Relaxed structures: C2/c SrSiO3(100) on I-42m Cu2ZnGeS4(110)

1 cell of SrSiO3(100) on 2 of Cu2ZnGeS4(110), with [010] along [1-10]; the film is strained by +4.5% and −2.7% in the plane and −0.2% along its normal. The learned potential PET-MAD placed the film on the substrate, for up to three pairs of terminations. DFT then relaxed up to 6 Å on each side of the interface, with the rest of the substrate held and the rest of the film rigid, and the same atoms of each slab alone.

The interface (24 Cu, 12 Ge, 72 O, 48 S, 24 Si, 24 Sr and 12 Zn atoms), relaxed in r2SCAN+rVV10:
216
Lattice="4.2816 6.0871 0 -8.6539 6.0871 0 0 0 60.48" pbc="T T F"
S -7.702 5.562 7.046
S -1.234 5.562 7.046
Cu -0.775 3.652 7.778
Cu -2.962 9.739 7.778
S -4.364 5.486 8.883
S 2.104 5.486 8.883
Ge -2.177 6.004 8.937
Ge -4.363 12.091 8.937
S -0.021 2.22 9.136
S -2.207 8.307 9.136
Zn -4.537 3.352 9.541
Zn 1.931 3.352 9.541
S -7.574 5.361 10.861
S -1.106 5.361 10.861
Cu -5.37 5.988 10.85
Cu 1.097 5.988 10.85
Cu -1.104 3.1 10.962
S -5.399 8.328 11.027
S 1.069 8.328 11.027
Cu -3.29 9.187 10.962
Zn 0 0 12.803
S 0.002 2.342 12.803
Ge -4.327 3.043 12.803
Ge 2.141 3.044 12.803
S -4.389 5.294 12.803
S 2.079 5.294 12.803
Zn -2.186 6.087 12.803
S -2.184 8.429 12.803
S -3.226 2.269 14.607
S -5.413 8.357 14.607
Cu -1.093 3.043 14.663
S -7.553 5.313 14.719
S -1.086 5.313 14.719
Cu -5.42 6.087 14.663
Cu 1.048 6.087 14.663
Cu -3.279 9.131 14.663
Ge 0 0 16.524
S -0.062 2.25 16.524
Zn -4.327 3.044 16.524
Zn 2.141 3.044 16.524
S -4.325 5.385 16.524
S 2.143 5.385 16.524
Ge -2.186 6.087 16.524
S -2.248 8.337 16.524
S -7.553 5.313 18.328
S -1.086 5.313 18.328
S -3.226 2.269 18.44
Cu -1.093 3.043 18.384
Cu -5.42 6.087 18.384
Cu 1.048 6.087 18.384
S -5.413 8.357 18.44
Cu -3.279 9.131 18.384
Zn 0 0 20.245
S 0.002 2.342 20.245
Ge -4.327 3.044 20.245
Ge 2.141 3.044 20.245
S -4.389 5.294 20.245
S 2.079 5.294 20.245
Zn -2.186 6.087 20.245
S -2.184 8.429 20.245
S -3.226 2.269 22.049
S -5.413 8.357 22.049
Cu -1.093 3.043 22.105
Cu -5.42 6.087 22.105
Cu 1.048 6.087 22.105
Cu -3.279 9.131 22.105
S -7.553 5.313 22.161
S -1.086 5.313 22.161
Ge -0.003 0.008 23.948
Ge -2.19 6.086 23.942
S -0.073 2.263 24
Zn 2.138 3.048 23.987
Zn -4.329 3.054 23.951
S -4.34 5.402 23.986
S 2.135 5.394 23.974
S -2.257 8.346 23.99
S -3.191 2.287 25.819
S -7.54 5.33 25.755
S -1.112 5.298 25.77
Cu -5.388 6.142 25.878
Cu 1.028 6.088 25.856
S -5.44 8.403 25.91
Cu -3.295 9.114 25.885
Cu -0.995 2.954 25.995
Zn -2.571 6.371 27.166
Zn -0.243 0.294 27.289
Ge -4.257 3.119 27.619
S 2.08 5.285 27.729
S -4.507 5.38 27.828
S -2.155 8.525 27.773
S 0.036 2.426 27.949
Ge -6.42 9.054 27.873
S -3.232 2.597 29.426
Cu 1.653 6.562 29.384
S -5.348 8.402 29.676
Cu -5.534 6.255 29.908
Sr -1.726 8.205 30.778
O -5.843 4.708 31.014
O 1.783 6.184 31.251
Si 1.478 7.324 32.322
O -3.305 9.393 32.32
Si -2.608 10.923 32.253
O -1.73 2.492 32.429
O -8.019 5.907 32.399
O 0.015 8.005 32.365
Sr 2.789 4.355 32.666
Sr -3.512 4.435 32.79
O -2.897 6.887 32.875
O 0.827 3.093 33.289
Si -3.515 8.225 33.51
Si -0.713 3.068 33.624
O -5.896 4.895 33.602
O 1.602 6.448 33.731
O -1.414 4.423 34.143
O -4.997 8.315 34.066
Sr -0.769 6.796 34.643
Sr -7.141 7.077 34.567
O -2.509 8.752 34.744
O -0.909 1.941 34.866
Si -1.523 10.084 35.023
O -4.303 3.474 35.06
O 3.517 5.395 35.14
Si 2.51 6.619 35.117
O -6.46 4.867 36.177
O 1.436 6.924 36.255
Sr -2.296 3.47 36.483
Sr -4.481 9.561 36.482
O -1.772 6.175 36.762
O -6.872 8.112 36.785
Si 1.181 2.964 37.919
O -0.282 3.573 37.887
Si -2.827 6.458 37.916
O -3.845 7.674 37.906
O 2.23 4.258 38.12
O -3.709 5.045 38.125
Sr 0.451 6.212 38.346
Sr -6.15 6.051 38.356
O -3.298 2.533 38.792
O -3.937 10.805 38.783
O 1.281 2.092 39.344
Si -3.894 3.904 39.336
Si 3.233 4.824 39.335
O -1.944 6.636 39.328
O -5.376 4.013 39.891
O 2.637 6.193 39.879
Sr -1.114 2.513 40.324
Sr -3.162 8.763 40.316
O -5.604 9.768 40.545
O -2.889 4.469 40.55
O -0.378 5.155 40.785
Si -1.841 5.762 40.753
O -5.471 7.137 40.762
Si -6.488 8.356 40.754
O 1.115 2.551 41.912
O -2.445 6.7 41.888
Sr -4.829 5.256 42.188
Sr 1.637 5.253 42.189
O -2.12 1.871 42.467
O -2.939 9.894 42.49
O -4.194 3.37 43.611
O 3.652 5.356 43.592
Si 1.107 8.241 43.622
Si -3.539 10.834 43.625
O -6.772 6.04 43.826
O 0.225 6.828 43.831
Sr 0.103 1.908 44.052
Sr -2.217 7.834 44.061
O 0.635 4.316 44.498
O -4.285 6.5 44.488
O -2.292 2.331 45.034
Si 0.04 5.686 45.041
Si -5.769 6.606 45.04
O -3.439 9.962 45.05
O -1.442 5.795 45.596
O -6.366 7.976 45.584
Sr 2.82 4.296 46.029
Sr -3.51 4.459 46.022
O -5.953 5.463 46.251
O 1.045 6.251 46.256
O -0.726 0.85 46.49
Si 2.092 7.545 46.458
O -1.538 8.92 46.467
Si -2.554 10.139 46.46
O -2.793 2.396 47.594
O -3.606 10.421 47.618
Sr -7.365 7.035 47.894
Sr -0.896 7.039 47.893
O 1.763 3.55 48.134
O -3.209 5.654 48.141
Si 0.754 3.878 49.308
O -0.257 5.106 49.276
Si -3.818 6.572 49.294
O -5.312 7.111 49.288
O -2.777 7.857 49.531
O -0.166 2.503 49.621
Sr -2.57 3.569 49.72
Sr -4.509 9.775 49.863
O -0.273 8.216 50.218
O -8.407 6.098 50.283
O 1.653 4.089 50.698
O -3.644 5.681 50.688
Si -0.307 1.375 50.848
Si -1.772 8.426 50.774
O -2.26 9.884 51.115
O -1.761 1.55 51.521
Sr 0.429 6.179 51.528
Sr -5.937 6.093 51.735
O -1.952 7.292 51.985
O 0.735 1.909 52.05
Si 1.832 3.22 52.135
O -1.67 4.744 52.071
O -5.394 8.673 52.086
Si -2.83 5.882 52.155
O 1.123 4.165 53.22
O -3.946 5.759 53.241
Sr -1.002 3.096 53.427

The strained slab of C2/c SrSiO3(100) alone (72 O, 24 Si and 24 Sr atoms), relaxed in r2SCAN+rVV10:
120
Lattice="4.2816 6.0871 0 -8.6539 6.0871 0 0 0 35.84" pbc="T T F"
Sr -1.709 8.11 6.688
O -5.68 4.395 6.881
O 1.831 6.254 6.867
O -7.879 5.888 8.017
Si 1.561 7.346 7.953
O 0.099 8.056 8.029
Si -2.52 10.838 7.972
O -1.682 2.555 8.124
O -3.384 9.366 8.081
Sr 2.818 4.493 8.387
Sr -3.548 4.42 8.589
O -2.88 6.891 8.6
O 0.864 3.148 9.004
Si -0.679 3.114 9.336
Si -3.535 8.2 9.277
O -5.924 4.872 9.409
O 1.643 6.516 9.419
O -1.392 4.453 9.885
O -5.004 8.252 9.854
Sr -7.14 7.074 10.264
Sr -0.71 6.804 10.39
O -2.512 8.713 10.496
O -0.877 1.976 10.575
O -4.314 3.423 10.825
O 3.556 5.425 10.81
Si 2.543 6.652 10.811
Si -1.534 10.045 10.802
O -6.464 4.802 11.974
O 1.475 6.918 11.965
Sr -2.284 3.474 12.214
Sr -4.469 9.565 12.213
O -1.76 6.179 12.492
O -6.86 8.116 12.515
O -0.27 3.577 13.617
Si -2.815 6.462 13.647
O -3.834 7.678 13.636
Si 1.193 2.969 13.65
O 2.242 4.262 13.851
O -3.697 5.049 13.856
Sr -6.138 6.055 14.086
Sr 0.463 6.216 14.077
O -3.286 2.537 14.523
O -3.925 10.809 14.514
O 1.293 2.096 15.075
Si -3.882 3.908 15.067
Si 3.245 4.828 15.066
O -1.932 6.64 15.059
O -5.364 4.017 15.621
O 2.648 6.197 15.61
Sr -3.15 8.767 16.047
Sr -1.102 2.517 16.054
O -2.877 4.473 16.281
O -5.593 9.772 16.276
O -0.366 5.159 16.515
Si -1.829 5.766 16.484
O -5.46 7.141 16.492
Si -6.476 8.36 16.485
O 1.127 2.555 17.643
O -2.433 6.704 17.619
Sr -4.817 5.26 17.919
Sr 1.649 5.256 17.919
O -2.108 1.875 18.198
O -2.927 9.898 18.221
O -4.182 3.374 19.341
O 3.664 5.36 19.323
Si 1.119 8.245 19.352
Si -3.527 10.838 19.355
O -6.76 6.044 19.556
O 0.237 6.832 19.561
Sr 0.115 1.912 19.783
Sr -2.205 7.838 19.791
O 0.647 4.32 20.228
O -4.274 6.505 20.219
O -2.28 2.335 20.765
Si 0.052 5.69 20.772
Si -5.757 6.61 20.771
O -3.427 9.966 20.78
O -1.431 5.799 21.327
O -6.354 7.98 21.315
Sr 2.832 4.3 21.76
Sr -3.498 4.463 21.752
O -5.941 5.467 21.981
O 1.056 6.255 21.986
O -0.714 0.854 22.221
Si 2.104 7.549 22.189
O -1.526 8.924 22.198
Si -2.542 10.142 22.19
O -2.781 2.4 23.324
O -3.594 10.425 23.348
Sr -7.353 7.039 23.625
Sr -0.884 7.043 23.624
O 1.775 3.554 23.865
O -3.198 5.658 23.872
Si 0.766 3.882 25.038
O -0.245 5.11 25.007
Si -3.807 6.576 25.025
O -5.3 7.115 25.019
O -2.765 7.861 25.262
O -0.154 2.507 25.351
Sr -2.558 3.573 25.451
Sr -4.497 9.779 25.594
O -0.261 8.22 25.949
O -8.395 6.102 26.014
O 1.664 4.093 26.429
O -3.632 5.685 26.418
Si -1.76 8.43 26.505
Si -0.295 1.378 26.578
O -2.248 9.889 26.846
O -1.749 1.554 27.251
Sr 0.441 6.183 27.259
Sr -5.925 6.096 27.465
O -1.94 7.296 27.716
O 0.747 1.913 27.781
O -1.658 4.747 27.802
O -5.382 8.677 27.816
Si 1.844 3.224 27.866
Si -2.818 5.886 27.886
O 1.135 4.169 28.95
O -3.934 5.763 28.972
Sr -0.99 3.1 29.158
